Relaxed structures from a DFT study of these cases:
- Mo(CO)6 adsorbed on a full inhibitor layer of methanesulfonic acid (bound by MeSO3H + OH* → CH3SO3* + H2O; 3.4 per nm²), less one molecule per cell, on amorphous SiO2 with 4.1 OH per nm²
- the reaction Mo(CO)6 → Mo(CO)5* + CO at a full inhibitor layer of methanesulfonic acid (bound by MeSO3H + OH* → CH3SO3* + H2O; 3.4 per nm²), less one molecule per cell, on amorphous SiO2 with 4.1 OH per nm²
- the reaction [CH3O3S]* + Mo(CO)6 → [CH3O3S]Mo(CO)5* + CO at a full inhibitor layer of methanesulfonic acid (bound by MeSO3H + OH* → CH3SO3* + H2O; 3.4 per nm²), less one molecule per cell, on amorphous SiO2 with 4.1 OH per nm²
- the reaction [CH3O3S]* + Mo(CO)6 → [CH3O3S]Mo(CO)5* + CO at a full inhibitor layer of methanesulfonic acid (bound by MeSO3H + OH* → CH3SO3* + H2O; 3.4 per nm²) on amorphous SiO2 with 4.1 OH per nm²
- Mo(CO)6 adsorbed on a full inhibitor layer of methanesulfonic acid (bound by MeSO3H + OH* → CH3SO3* + H2O; 3.4 per nm²) on amorphous SiO2 with 4.1 OH per nm²
- the reaction Mo(CO)6 → Mo(CO)5* + CO at a full inhibitor layer of methanesulfonic acid (bound by MeSO3H + OH* → CH3SO3* + H2O; 3.4 per nm²) on amorphous SiO2 with 4.1 OH per nm²

They can include metastable forms and reference structures, such as a clean host or a free molecule. Learned potentials proposed many of the starting structures, and made any amorphous part.

A slab (C11H22MoO76S5Si29), relaxed in r2SCAN+rVV10 with the first 34 atoms held:
144
Lattice="12.0481 0 0 -0.1842 12.0409 0 0 0 30" pbc="T T F"
H 6.495 8.504 6
H 1.397 2.37 6.221
H 5.891 4.253 6.189
H 11.44 11.547 6.235
O 0.269 11.591 6.618
O 0.771 2.226 6.933
O 8.161 3.645 7.092
H 10.633 4.226 7.212
Si 6.606 3.958 7.436
Si 6.571 8.685 7.449
Si 0.771 0.764 7.654
O 7.192 10.182 7.744
H 2.94 4.14 7.884
Si 9.444 3.98 8.027
O 5.941 2.668 8.148
O 7.549 7.546 8.092
O 5.076 8.57 8.086
O 2.237 0.405 8.21
O 6.488 5.182 8.481
O 9.145 0.083 8.704
O 11.695 0.874 8.784
O 9.067 5.368 8.81
O 3.884 10.753 8.875
O 9.703 2.679 8.951
Si 7.654 6.183 8.968
Si 7.948 10.878 9.001
Si 3.326 0.06 9.346
Si 10.2 1.178 9.301
Si 4.285 9.267 9.312
O 8.806 9.659 9.647
O 2.968 8.441 9.835
O 6.863 11.426 10.101
O 5.329 9.28 10.562
O 2.308 11.819 10.685
Si 3.011 4.294 9.332
O 3.027 5.89 9.466
O 4.474 1.16 9.659
Si 5.359 2.513 9.657
O 4.376 3.738 9.994
O 1.797 3.6 10.155
O 7.328 6.438 10.523
Si 2.865 7.022 10.574
O 6.551 2.629 10.756
O 10.333 1.1 10.908
Si 9.197 9.474 11.219
O 1.414 6.79 11.269
O 10.673 10.019 11.505
O 11.73 3.27 11.566
O 4.14 7.033 11.59
Si 1.3 3.303 11.672
O 9.032 7.955 11.73
Si 7.105 11.48 11.711
O 9.039 3.162 11.811
Si 10.457 2.354 11.939
Si 4.985 8.401 11.924
Si 7.587 2.446 11.982
Si 7.684 7.081 11.954
Si 1.998 0.28 12.138
O 7.92 0.869 12.071
O 8.173 10.356 12.094
O 1.964 1.917 12.216
O 0.303 11.822 12.333
O 6.438 7.976 12.47
O 1.697 4.571 12.643
Si 1.166 6.112 12.721
O 5.871 11.293 12.749
Si 11.413 10.618 12.809
O 4.005 9.254 12.874
O 7.958 5.933 13.05
O 2.745 11.58 13.231
O 11.685 6.14 13.291
O 0.236 9.366 13.348
O 10.773 1.799 13.423
O 6.971 2.831 13.437
O 1.916 7.154 13.73
O 10.332 11.254 13.88
H 5.153 5.218 13.966
Si 3.352 10.264 13.959
Si 1.14 8.468 14.349
Si 5.887 11.358 14.386
Si 10.194 0.706 14.45
Si 8.496 5.673 14.543
O 9.083 4.173 14.63
O 8.701 1.184 14.766
Si 7.296 1.974 14.79
Si 11.28 6.506 14.833
O 6.177 0.824 14.905
O 9.697 6.696 14.939
O 2.3 9.438 14.879
O 7.13 10.431 14.915
C 4.821 5.302 15
H 3.811 5.713 15.034
O 4.513 10.763 14.952
O 5.737 7.727 15.132
O 0.049 7.808 15.368
O 0.825 11.794 15.376
H 9.51 3.926 15.477
H 4.87 4.354 15.53
O 7.289 5.867 15.636
O 11.823 5.196 15.704
O 3.557 1.536 15.801
S 5.836 6.479 15.828
O 10.951 0.837 15.931
O 7.13 2.962 16.086
O 8.377 8.863 16.264
H 10.816 10.035 16.315
S 7.725 10.129 16.368
S 0.12 0.028 16.465
O 8.501 11.273 16.747
C 3.37 1.071 16.829
O 10.392 3.7 16.961
H 5.64 9.264 17.015
H 1.116 3.247 17.077
C 11.322 10.581 17.109
S 11.372 4.746 17.157
O 5.603 6.446 17.236
C 6.307 10.032 17.398
H 5.843 11.017 17.435
S 6.488 2.708 17.54
O 5.175 3.275 17.517
H 0.125 10.014 17.486
O 0.62 0.823 17.573
C 0.805 4.039 17.754
O 2.96 9.338 17.795
O 6.666 1.331 17.876
H 1.556 4.822 17.853
O 10.997 5.897 17.913
H 10.622 10.829 17.902
C 2.695 10.436 18.012
H 7.441 4.751 18.155
H 8.556 3.361 18.428
H 6.679 9.768 18.388
C 7.536 3.726 18.509
Mo 2.668 0.323 18.615
H 0.563 3.619 18.729
C 3.229 6.364 19.04
C 2.863 2.172 19.464
H 7.163 3.639 19.528
C 4.184 12.004 19.511
O 3.896 6.82 19.822
O 3.105 3.15 20.012
O 5.159 11.752 20.073
C 1.451 11.722 20.248
O 0.851 11.363 21.155

A slab (C10H22MoO75S5Si29), relaxed in r2SCAN+rVV10 with the first 34 atoms held:
142
Lattice="12.0481 0 0 -0.1842 12.0409 0 0 0 30" pbc="T T F"
H 6.495 8.504 6
H 1.397 2.37 6.221
H 5.891 4.253 6.189
H 11.44 11.547 6.235
O 0.269 11.591 6.618
O 0.771 2.226 6.933
O 8.161 3.645 7.092
H 10.633 4.226 7.212
Si 6.606 3.958 7.436
Si 6.571 8.685 7.449
Si 0.771 0.764 7.654
O 7.192 10.182 7.744
H 2.94 4.14 7.884
Si 9.444 3.98 8.027
O 5.941 2.668 8.148
O 7.549 7.546 8.092
O 5.076 8.57 8.086
O 2.237 0.405 8.21
O 6.488 5.182 8.481
O 9.145 0.083 8.704
O 11.695 0.874 8.784
O 9.067 5.368 8.81
O 3.884 10.753 8.875
O 9.703 2.679 8.951
Si 7.654 6.183 8.968
Si 7.948 10.878 9.001
Si 3.326 0.06 9.346
Si 10.2 1.178 9.301
Si 4.285 9.267 9.312
O 8.806 9.659 9.647
O 2.968 8.441 9.835
O 6.863 11.426 10.101
O 5.329 9.28 10.562
O 2.308 11.819 10.685
Si 3.011 4.295 9.332
O 3.028 5.89 9.466
O 4.474 1.16 9.659
Si 5.359 2.513 9.657
O 4.376 3.738 9.994
O 1.797 3.602 10.155
O 7.329 6.436 10.524
Si 2.864 7.023 10.574
O 6.552 2.63 10.756
O 10.332 1.1 10.908
Si 9.196 9.474 11.219
O 1.414 6.79 11.269
O 10.672 10.019 11.504
O 11.729 3.271 11.565
O 4.139 7.033 11.591
Si 1.3 3.304 11.672
O 9.032 7.954 11.732
Si 7.104 11.481 11.711
O 9.039 3.163 11.811
Si 10.457 2.354 11.938
Si 4.985 8.401 11.924
Si 7.587 2.447 11.982
Si 7.684 7.08 11.956
Si 1.997 0.281 12.137
O 7.921 0.87 12.07
O 8.172 10.356 12.094
O 1.964 1.918 12.216
O 0.302 11.824 12.331
O 6.437 7.975 12.471
O 1.694 4.572 12.644
Si 1.164 6.113 12.722
O 5.869 11.296 12.748
Si 11.413 10.619 12.808
O 4.004 9.256 12.872
O 7.957 5.933 13.055
O 2.743 11.581 13.231
O 11.682 6.142 13.291
O 0.239 9.367 13.342
O 10.774 1.8 13.422
O 6.973 2.832 13.437
O 1.914 7.153 13.731
H 5.211 5.208 13.916
O 10.332 11.254 13.879
Si 3.351 10.265 13.958
Si 1.14 8.471 14.347
Si 10.194 0.706 14.448
Si 5.885 11.359 14.384
O 9.085 4.181 14.644
Si 8.493 5.679 14.551
O 8.7 1.181 14.761
Si 7.297 1.973 14.789
Si 11.276 6.513 14.832
O 6.176 0.825 14.905
C 4.842 5.284 14.939
H 3.829 5.686 14.938
O 9.694 6.705 14.938
O 2.301 9.439 14.877
O 7.128 10.43 14.911
O 4.512 10.764 14.951
O 5.72 7.72 15.132
O 0.046 7.815 15.366
O 0.814 11.782 15.379
H 9.505 3.935 15.493
H 4.881 4.332 15.464
O 7.286 5.877 15.644
O 11.819 5.206 15.708
O 3.542 1.51 15.788
S 5.817 6.463 15.812
O 10.948 0.842 15.929
O 7.138 2.959 16.087
O 8.373 8.864 16.265
H 10.805 10.042 16.338
S 7.719 10.129 16.366
S 0.116 0.032 16.468
O 8.494 11.275 16.745
C 3.368 1.049 16.819
O 10.413 3.719 17.002
H 5.635 9.262 17.01
H 1.143 3.304 17.141
C 11.309 10.594 17.128
S 11.375 4.784 17.171
O 5.548 6.402 17.212
C 6.299 10.032 17.393
H 5.832 11.016 17.427
S 6.477 2.704 17.533
O 5.156 3.249 17.485
H 0.109 10.029 17.514
O 0.623 0.836 17.567
C 0.824 4.118 17.788
H 1.564 4.913 17.846
O 2.907 9.311 17.796
O 6.672 1.332 17.881
O 10.987 5.948 17.9
H 10.608 10.855 17.916
C 2.669 10.415 18.01
H 7.386 4.766 18.148
H 8.524 3.397 18.439
H 6.67 9.772 18.384
C 7.497 3.745 18.507
Mo 2.666 0.309 18.61
H 0.596 3.735 18.782
C 2.858 2.156 19.461
H 7.115 3.656 19.524
C 4.18 11.988 19.502
O 3.088 3.137 20.008
O 5.154 11.737 20.069
C 1.447 11.714 20.244
O 0.843 11.357 21.149

A slab (C10H20MoO74S4Si29), relaxed in r2SCAN+rVV10 with the first 34 atoms held:
138
Lattice="12.0481 0 0 -0.1842 12.0409 0 0 0 27.5" pbc="T T F"
H 6.495 8.504 6
H 1.397 2.37 6.221
H 5.891 4.253 6.189
H 11.44 11.547 6.235
O 0.269 11.591 6.618
O 0.771 2.226 6.933
O 8.161 3.645 7.092
H 10.633 4.226 7.212
Si 6.606 3.958 7.436
Si 6.571 8.685 7.449
Si 0.771 0.764 7.654
O 7.192 10.182 7.743
H 2.94 4.14 7.884
Si 9.444 3.98 8.027
O 5.941 2.668 8.148
O 7.549 7.546 8.092
O 5.076 8.57 8.086
O 2.237 0.405 8.21
O 6.488 5.182 8.481
O 9.145 0.083 8.704
O 11.695 0.874 8.784
O 9.067 5.368 8.81
O 3.884 10.753 8.875
O 9.703 2.679 8.951
Si 7.654 6.183 8.968
Si 7.948 10.878 9
Si 3.326 0.06 9.347
Si 10.2 1.178 9.301
Si 4.285 9.267 9.312
O 8.806 9.659 9.647
O 2.968 8.441 9.835
O 6.863 11.426 10.101
O 5.329 9.28 10.562
O 2.308 11.819 10.685
Si 3.007 4.298 9.331
O 3.005 5.894 9.463
O 4.467 1.166 9.656
Si 5.354 2.516 9.657
O 4.377 3.748 9.988
O 1.799 3.604 10.16
O 7.336 6.433 10.533
Si 2.854 7.024 10.575
O 6.536 2.624 10.767
O 10.343 1.107 10.905
Si 9.199 9.476 11.217
O 1.412 6.805 11.288
O 10.683 10.013 11.485
O 11.724 3.296 11.555
O 4.139 7.023 11.579
Si 1.294 3.321 11.676
O 9.023 7.96 11.743
Si 7.099 11.479 11.713
O 9.028 3.178 11.765
Si 10.448 2.38 11.914
Si 4.974 8.397 11.913
Si 7.591 2.442 11.976
Si 7.682 7.078 11.968
Si 2.008 0.287 12.141
O 7.93 0.867 12.071
O 8.172 10.354 12.086
O 1.948 1.925 12.217
O 0.327 11.804 12.376
O 6.412 7.95 12.493
O 1.691 4.588 12.651
Si 1.167 6.136 12.747
O 5.854 11.289 12.725
Si 11.404 10.603 12.807
O 3.975 9.238 12.856
O 7.972 5.953 13.092
O 2.771 11.619 13.248
O 11.686 6.15 13.319
O 10.738 1.838 13.402
O 0.196 9.343 13.365
O 7.028 2.831 13.45
O 1.909 7.187 13.754
O 10.306 11.263 13.828
Si 3.371 10.277 13.947
H 5.129 5.735 14.057
Si 10.22 0.711 14.419
Si 1.12 8.497 14.392
Si 5.949 11.308 14.384
O 9.166 4.152 14.61
Si 8.556 5.638 14.557
O 6.157 0.809 14.847
O 8.714 1.115 14.821
Si 7.309 1.92 14.778
Si 11.305 6.499 14.873
O 2.278 9.505 14.866
O 7.236 10.522 14.933
O 4.571 10.682 14.93
O 9.714 6.698 14.995
C 4.852 5.805 15.109
H 7.095 9.586 15.149
H 3.939 6.388 15.225
O 6.347 7.937 15.348
O 0.063 7.795 15.415
H 9.575 3.904 15.467
H 4.747 4.82 15.563
O 11.84 5.164 15.703
O 7.367 5.741 15.701
O 11.12 0.874 15.793
S 6.118 6.664 15.976
O 7.148 2.887 16.098
O -0.069 10.758 16.329
O 2.835 0.357 16.484
H 0.939 2.869 16.59
H 9.169 10.825 16.594
S 11.27 11.848 16.932
O 10.343 3.767 17.008
S 11.516 4.602 17.151
O 2.818 7.745 17.181
O 5.032 2.848 17.33
C 2.963 11.655 17.292
C 0.878 3.592 17.4
H 1.756 4.232 17.446
O 5.874 6.612 17.38
C 9.67 11.311 17.432
S 6.417 2.517 17.477
H 9.277 0.125 17.78
O 6.795 1.183 17.842
C 3.063 8.705 17.757
O 6.542 10.088 17.836
O 0.024 0.56 17.976
O 11.47 5.679 18.084
H 6.935 4.68 18.225
C 5.457 10.235 18.159
H 9.829 10.597 18.241
H 0.722 3.067 18.341
H 8.282 3.513 18.486
C 7.207 3.673 18.535
Mo 3.519 10.39 18.825
H 6.824 3.465 19.533
C 1.59 10.389 19.536
C 4.214 0.048 19.867
O 0.523 10.316 19.937
O 4.519 1 20.419
C 4.051 9.23 20.427
O 4.346 8.593 21.328

A slab (C10H20MoO74S4Si29), relaxed in r2SCAN+rVV10 with the first 34 atoms held:
138
Lattice="12.0481 0 0 -0.1842 12.0409 0 0 0 27.5" pbc="T T F"
H 6.495 8.504 6
H 1.397 2.37 6.221
H 5.891 4.253 6.189
H 11.44 11.547 6.235
O 0.269 11.591 6.618
O 0.771 2.226 6.933
O 8.161 3.645 7.092
H 10.633 4.226 7.212
Si 6.606 3.958 7.436
Si 6.571 8.685 7.449
Si 0.771 0.764 7.654
O 7.192 10.182 7.743
H 2.94 4.14 7.884
Si 9.444 3.98 8.027
O 5.941 2.668 8.148
O 7.549 7.546 8.092
O 5.076 8.57 8.086
O 2.237 0.405 8.21
O 6.488 5.182 8.481
O 9.145 0.083 8.704
O 11.695 0.874 8.784
O 9.067 5.368 8.81
O 3.884 10.753 8.875
O 9.703 2.679 8.951
Si 7.654 6.183 8.968
Si 7.948 10.878 9
Si 3.326 0.06 9.347
Si 10.2 1.178 9.301
Si 4.285 9.267 9.312
O 8.806 9.659 9.647
O 2.968 8.441 9.835
O 6.863 11.426 10.101
O 5.329 9.28 10.562
O 2.308 11.819 10.685
Si 3.016 4.3 9.329
O 3.033 5.896 9.456
O 4.468 1.163 9.657
Si 5.357 2.512 9.656
O 4.381 3.744 9.992
O 1.804 3.612 10.157
O 7.335 6.43 10.532
Si 2.858 7.022 10.569
O 6.542 2.622 10.763
O 10.342 1.107 10.905
Si 9.196 9.475 11.216
O 1.407 6.788 11.256
O 11.727 3.296 11.542
O 10.68 10.011 11.479
O 4.132 7.031 11.588
Si 1.296 3.323 11.67
O 9.024 7.958 11.741
Si 7.096 11.478 11.717
O 9.033 3.179 11.764
Si 10.453 2.382 11.911
Si 4.972 8.403 11.919
Si 7.596 2.441 11.972
Si 7.683 7.077 11.966
Si 1.998 0.288 12.136
O 7.934 0.866 12.068
O 8.167 10.349 12.088
O 1.951 1.927 12.213
O 0.309 11.824 12.352
O 6.414 7.949 12.488
O 1.686 4.589 12.647
Si 1.156 6.137 12.721
O 5.859 11.294 12.74
Si 11.4 10.615 12.794
O 3.986 9.25 12.868
O 7.973 5.949 13.089
O 11.672 6.16 13.286
O 2.734 11.607 13.257
O 10.75 1.851 13.403
O 7.03 2.835 13.443
O 0.213 9.37 13.353
O 1.898 7.195 13.716
H 5.369 5.587 13.828
O 10.298 11.275 13.808
Si 3.36 10.278 13.962
Si 10.226 0.72 14.412
Si 1.118 8.499 14.373
Si 5.933 11.318 14.402
O 9.172 4.156 14.617
Si 8.559 5.641 14.556
O 8.719 1.121 14.811
Si 7.318 1.933 14.776
C 4.936 5.658 14.824
H 3.992 6.2 14.793
Si 11.308 6.498 14.846
O 6.17 0.819 14.857
O 2.285 9.477 14.881
O 4.54 10.725 14.942
O 9.72 6.698 14.989
O 7.19 10.493 14.975
H 7.021 9.551 15.141
H 4.805 4.674 15.276
O 6.21 7.893 15.314
O 0.054 7.799 15.389
H 9.585 3.921 15.476
O 11.867 5.163 15.654
O 7.374 5.774 15.697
O 11.122 0.86 15.792
S 6.023 6.576 15.859
O 7.162 2.917 16.08
O 11.881 10.688 16.263
H 0.863 2.772 16.361
H 9.072 10.863 16.492
O 2.564 6.687 16.717
S 11.208 11.779 16.903
O 10.379 3.835 17.031
S 11.621 4.574 17.105
C 0.919 3.457 17.204
H 1.843 4.032 17.205
O 5.639 6.438 17.225
O 2.732 11.414 17.284
O 5.078 2.821 17.362
C 9.574 11.305 17.353
S 6.475 2.539 17.484
C 2.534 7.475 17.552
H 9.218 0.14 17.706
O 6.918 1.228 17.852
C 2.597 10.462 17.894
O 12.024 0.419 17.987
H 0.797 2.9 18.132
O 11.735 5.615 18.073
H 9.678 10.566 18.146
H 6.932 4.73 18.181
H 8.326 3.615 18.437
C 7.248 3.741 18.505
O 11.277 8.764 18.717
C 0.363 8.785 18.845
Mo 2.398 8.788 19.097
C 4.446 8.781 19.332
H 6.894 3.539 19.515
O 5.578 8.785 19.461
C 2.231 7.167 20.336
C 2.177 10.044 20.716
O 2.134 6.256 21.018
O 2.037 10.729 21.618

A slab (C10H20MoO74S4Si29), relaxed in r2SCAN+rVV10 with the first 34 atoms held:
138
Lattice="12.0481 0 0 -0.1842 12.0409 0 0 0 27.5" pbc="T T F"
H 6.495 8.504 6
H 1.397 2.37 6.221
H 5.891 4.253 6.189
H 11.44 11.547 6.235
O 0.269 11.591 6.618
O 0.771 2.226 6.933
O 8.161 3.645 7.092
H 10.633 4.226 7.212
Si 6.606 3.958 7.436
Si 6.571 8.685 7.449
Si 0.771 0.764 7.654
O 7.192 10.182 7.743
H 2.94 4.14 7.884
Si 9.444 3.98 8.027
O 5.941 2.668 8.148
O 7.549 7.546 8.092
O 5.076 8.57 8.086
O 2.237 0.405 8.21
O 6.488 5.182 8.481
O 9.145 0.083 8.704
O 11.695 0.874 8.784
O 9.067 5.368 8.81
O 3.884 10.753 8.875
O 9.703 2.679 8.951
Si 7.654 6.183 8.968
Si 7.948 10.878 9
Si 3.326 0.06 9.347
Si 10.2 1.178 9.301
Si 4.285 9.267 9.312
O 8.806 9.659 9.647
O 2.968 8.441 9.835
O 6.863 11.426 10.101
O 5.329 9.28 10.562
O 2.308 11.819 10.685
Si 3.007 4.298 9.331
O 3.005 5.894 9.463
O 4.466 1.166 9.657
Si 5.354 2.516 9.657
O 4.377 3.748 9.988
O 1.799 3.604 10.161
O 7.337 6.433 10.533
Si 2.854 7.024 10.575
O 6.536 2.624 10.768
O 10.343 1.107 10.905
Si 9.199 9.476 11.216
O 1.412 6.805 11.289
O 10.683 10.014 11.484
O 11.724 3.296 11.556
O 4.139 7.023 11.579
Si 1.294 3.321 11.677
O 9.023 7.96 11.743
Si 7.099 11.479 11.713
O 9.028 3.178 11.764
Si 10.448 2.38 11.914
Si 4.974 8.397 11.913
Si 7.591 2.442 11.976
Si 7.682 7.078 11.968
Si 2.008 0.287 12.141
O 7.93 0.867 12.071
O 8.172 10.354 12.086
O 1.948 1.925 12.217
O 0.327 11.805 12.376
O 6.413 7.949 12.492
O 1.691 4.588 12.651
Si 1.167 6.136 12.747
O 5.854 11.289 12.725
Si 11.404 10.604 12.806
O 3.975 9.238 12.855
O 7.973 5.953 13.093
O 2.771 11.619 13.248
O 11.685 6.151 13.32
O 10.737 1.837 13.402
O 0.197 9.344 13.364
O 7.028 2.83 13.451
O 1.909 7.187 13.755
O 10.307 11.263 13.829
Si 3.371 10.277 13.946
H 5.114 5.736 14.077
Si 10.22 0.711 14.419
Si 1.121 8.498 14.391
Si 5.949 11.308 14.384
O 9.168 4.152 14.609
Si 8.557 5.638 14.557
O 6.156 0.809 14.847
O 8.714 1.114 14.822
Si 7.309 1.919 14.778
Si 11.306 6.501 14.873
O 2.278 9.506 14.865
O 7.237 10.523 14.933
O 4.571 10.682 14.929
O 9.715 6.698 14.996
C 4.849 5.812 15.131
H 7.097 9.585 15.146
H 3.939 6.399 15.253
O 6.357 7.937 15.345
O 0.062 7.798 15.414
H 9.578 3.904 15.467
H 4.744 4.828 15.59
O 11.843 5.168 15.704
O 7.368 5.737 15.7
O 11.12 0.874 15.793
S 6.126 6.669 15.982
O 7.149 2.886 16.098
O -0.064 10.762 16.33
O 2.84 0.355 16.49
H 0.945 2.876 16.584
H 9.174 10.822 16.595
S 11.273 11.85 16.932
O 10.347 3.77 17.009
S 11.521 4.605 17.153
O 2.822 7.746 17.174
O 5.038 2.859 17.34
C 2.963 11.652 17.298
C 0.882 3.594 17.399
H 1.76 4.235 17.45
O 5.894 6.625 17.388
C 9.673 11.309 17.433
S 6.422 2.52 17.48
H 9.28 0.123 17.78
O 6.794 1.184 17.844
C 3.063 8.704 17.754
O 6.535 10.094 17.838
O 0.025 0.564 17.977
O 11.476 5.681 18.087
H 6.956 4.68 18.224
C 5.451 10.237 18.165
H 9.834 10.597 18.242
H 0.725 3.064 18.336
H 8.298 3.506 18.478
C 7.224 3.672 18.534
Mo 3.511 10.383 18.833
H 6.846 3.467 19.535
C 1.579 10.374 19.534
C 4.198 0.036 19.89
O 0.508 10.289 19.922
C 4.042 9.212 20.425
O 4.5 0.983 20.451
O 4.341 8.567 21.32

A slab (C4H20O68S4Si29), relaxed in r2SCAN+rVV10 with the first 34 atoms held:
125
Lattice="12.0481 0 0 -0.1842 12.0409 0 0 0 27.5" pbc="T T F"
H 6.495 8.504 6
H 1.397 2.37 6.221
H 5.891 4.253 6.189
H 11.44 11.547 6.235
O 0.269 11.591 6.618
O 0.771 2.226 6.933
O 8.161 3.645 7.092
H 10.633 4.226 7.212
Si 6.606 3.958 7.436
Si 6.571 8.685 7.449
Si 0.771 0.764 7.654
O 7.192 10.182 7.743
H 2.94 4.14 7.884
Si 9.444 3.98 8.027
O 5.941 2.668 8.148
O 7.549 7.546 8.092
O 5.076 8.57 8.086
O 2.237 0.405 8.21
O 6.488 5.182 8.481
O 9.145 0.083 8.704
O 11.695 0.874 8.784
O 9.067 5.368 8.81
O 3.884 10.753 8.875
O 9.703 2.679 8.951
Si 7.654 6.183 8.968
Si 7.948 10.878 9
Si 3.326 0.06 9.347
Si 10.2 1.178 9.301
Si 4.285 9.267 9.312
O 8.806 9.659 9.647
O 2.968 8.441 9.835
O 6.863 11.426 10.101
O 5.329 9.28 10.562
O 2.308 11.819 10.685
Si 3.012 4.297 9.33
O 3.014 5.893 9.466
O 4.467 1.165 9.657
Si 5.356 2.514 9.656
O 4.38 3.747 9.99
O 1.804 3.599 10.158
O 7.332 6.433 10.531
Si 2.855 7.024 10.575
O 6.54 2.624 10.763
O 10.344 1.106 10.904
Si 9.197 9.475 11.216
O 1.41 6.801 11.281
O 11.727 3.297 11.546
O 10.684 10.002 11.486
O 4.134 7.031 11.588
Si 1.296 3.316 11.672
O 9.023 7.958 11.74
Si 7.097 11.479 11.717
O 9.033 3.179 11.759
Si 10.452 2.381 11.91
Si 4.974 8.404 11.918
Si 7.596 2.442 11.97
Si 7.681 7.079 11.963
Si 1.999 0.281 12.139
O 7.933 0.867 12.064
O 8.171 10.351 12.088
O 1.946 1.92 12.219
O 0.314 11.807 12.358
O 6.414 7.95 12.491
O 1.693 4.584 12.647
Si 1.165 6.13 12.737
O 5.862 11.294 12.742
Si 11.405 10.601 12.803
O 3.991 9.247 12.873
O 7.973 5.951 13.083
O 11.683 6.143 13.308
O 2.739 11.602 13.258
O 10.75 1.84 13.397
O 7.033 2.835 13.443
O 0.211 9.35 13.363
O 1.906 7.177 13.747
O 10.306 11.262 13.821
H 5.256 5.683 13.904
Si 3.365 10.275 13.967
Si 10.228 0.712 14.41
Si 1.123 8.492 14.39
Si 5.936 11.323 14.405
Si 8.567 5.628 14.541
O 9.192 4.149 14.574
O 8.722 1.113 14.804
Si 7.324 1.93 14.773
O 6.169 0.824 14.858
C 4.905 5.736 14.934
Si 11.309 6.489 14.864
O 2.295 9.468 14.883
O 4.543 10.73 14.946
H 3.974 6.302 14.984
O 9.72 6.69 14.991
O 7.2 10.51 14.978
H 7.044 9.567 15.148
O 6.323 7.899 15.333
H 9.594 3.89 15.432
H 4.786 4.742 15.365
O 0.065 7.784 15.409
O 11.853 5.156 15.692
O 7.382 5.725 15.688
O 11.124 0.871 15.786
S 6.089 6.602 15.906
O 7.178 2.915 16.078
O 0.006 10.768 16.198
H 0.917 2.829 16.503
H 9.253 10.73 16.502
S 11.324 11.8 16.87
O 10.34 3.745 16.965
S 11.526 4.561 17.126
C 0.87 3.52 17.341
O 5.754 6.492 17.286
O 5.156 2.703 17.444
H 1.76 4.14 17.413
C 9.743 11.197 17.358
S 6.568 2.491 17.505
H 9.146 12.025 17.738
O 7.093 1.2 17.839
O 0.067 0.475 17.944
O 11.497 5.61 18.089
H 9.926 10.459 18.138
H 6.936 4.695 18.218
H 0.703 2.959 18.259
H 8.396 3.652 18.402
C 7.316 3.719 18.513
H 7.012 3.483 19.532

A slab (C4H20O68S4Si29), relaxed in r2SCAN+rVV10 with the first 34 atoms held:
125
Lattice="12.0481 0 0 -0.1842 12.0409 0 0 0 27.5" pbc="T T F"
H 6.495 8.504 6
H 1.397 2.37 6.221
H 5.891 4.253 6.189
H 11.44 11.547 6.235
O 0.269 11.591 6.618
O 0.771 2.226 6.933
O 8.161 3.645 7.092
H 10.633 4.226 7.212
Si 6.606 3.958 7.436
Si 6.571 8.685 7.449
Si 0.771 0.764 7.654
O 7.192 10.182 7.743
H 2.94 4.14 7.884
Si 9.444 3.98 8.027
O 5.941 2.668 8.148
O 7.549 7.546 8.092
O 5.076 8.57 8.086
O 2.237 0.405 8.21
O 6.488 5.182 8.481
O 9.145 0.083 8.704
O 11.695 0.874 8.784
O 9.067 5.368 8.81
O 3.884 10.753 8.875
O 9.703 2.679 8.951
Si 7.654 6.183 8.968
Si 7.948 10.878 9
Si 3.326 0.06 9.347
Si 10.2 1.178 9.301
Si 4.285 9.267 9.312
O 8.806 9.659 9.647
O 2.968 8.441 9.835
O 6.863 11.426 10.101
O 5.329 9.28 10.562
O 2.308 11.819 10.685
Si 3.012 4.298 9.331
O 3.013 5.893 9.465
O 4.466 1.166 9.655
Si 5.356 2.515 9.657
O 4.381 3.748 9.989
O 1.804 3.598 10.156
O 7.333 6.432 10.531
Si 2.856 7.024 10.575
O 6.54 2.625 10.763
O 10.344 1.106 10.904
Si 9.198 9.475 11.217
O 1.41 6.8 11.28
O 11.727 3.296 11.545
O 10.684 10.002 11.487
O 4.136 7.031 11.585
Si 1.296 3.315 11.671
O 9.023 7.957 11.738
Si 7.096 11.479 11.718
O 9.033 3.177 11.756
Si 10.452 2.38 11.911
Si 4.975 8.404 11.918
Si 7.596 2.442 11.971
Si 7.682 7.078 11.964
Si 1.999 0.28 12.14
O 7.933 0.868 12.063
O 8.17 10.351 12.087
O 1.946 1.919 12.217
O 0.313 11.806 12.356
O 6.416 7.95 12.489
O 1.694 4.583 12.644
Si 1.165 6.129 12.737
O 5.861 11.294 12.742
Si 11.405 10.6 12.805
O 3.992 9.247 12.872
O 7.973 5.949 13.083
O 11.683 6.142 13.307
O 2.738 11.599 13.257
O 10.751 1.839 13.397
O 7.03 2.835 13.443
O 0.212 9.349 13.364
O 1.906 7.175 13.747
O 10.305 11.263 13.821
H 5.266 5.669 13.897
Si 3.365 10.273 13.967
Si 10.227 0.712 14.413
Si 1.123 8.49 14.39
Si 5.936 11.322 14.406
Si 8.568 5.625 14.541
O 9.193 4.147 14.569
O 8.719 1.112 14.8
Si 7.322 1.93 14.774
O 6.168 0.824 14.857
C 4.91 5.722 14.925
Si 11.31 6.485 14.863
O 2.297 9.465 14.882
O 4.543 10.73 14.946
H 3.977 6.285 14.972
O 9.72 6.688 14.99
O 7.198 10.506 14.977
H 7.038 9.563 15.147
O 6.318 7.891 15.327
H 9.593 3.884 15.428
H 4.794 4.728 15.359
O 0.065 7.781 15.408
O 11.854 5.151 15.688
O 7.384 5.722 15.688
O 11.119 0.875 15.791
S 6.087 6.594 15.901
O 7.18 2.915 16.079
O -0.003 10.772 16.202
H 0.911 2.815 16.497
H 9.241 10.733 16.514
S 11.316 11.804 16.876
O 10.338 3.739 16.957
S 11.524 4.552 17.121
C 0.867 3.507 17.335
O 5.747 6.486 17.28
O 5.156 2.697 17.439
H 1.759 4.127 17.407
C 9.734 11.202 17.366
S 6.569 2.488 17.505
H 9.139 12.031 17.747
O 7.096 1.197 17.836
O 0.056 0.479 17.951
O 11.497 5.6 18.086
H 9.921 10.467 18.149
H 6.929 4.691 18.227
H 0.699 2.948 18.254
H 8.391 3.65 18.408
C 7.311 3.715 18.518
H 7.007 3.472 19.536
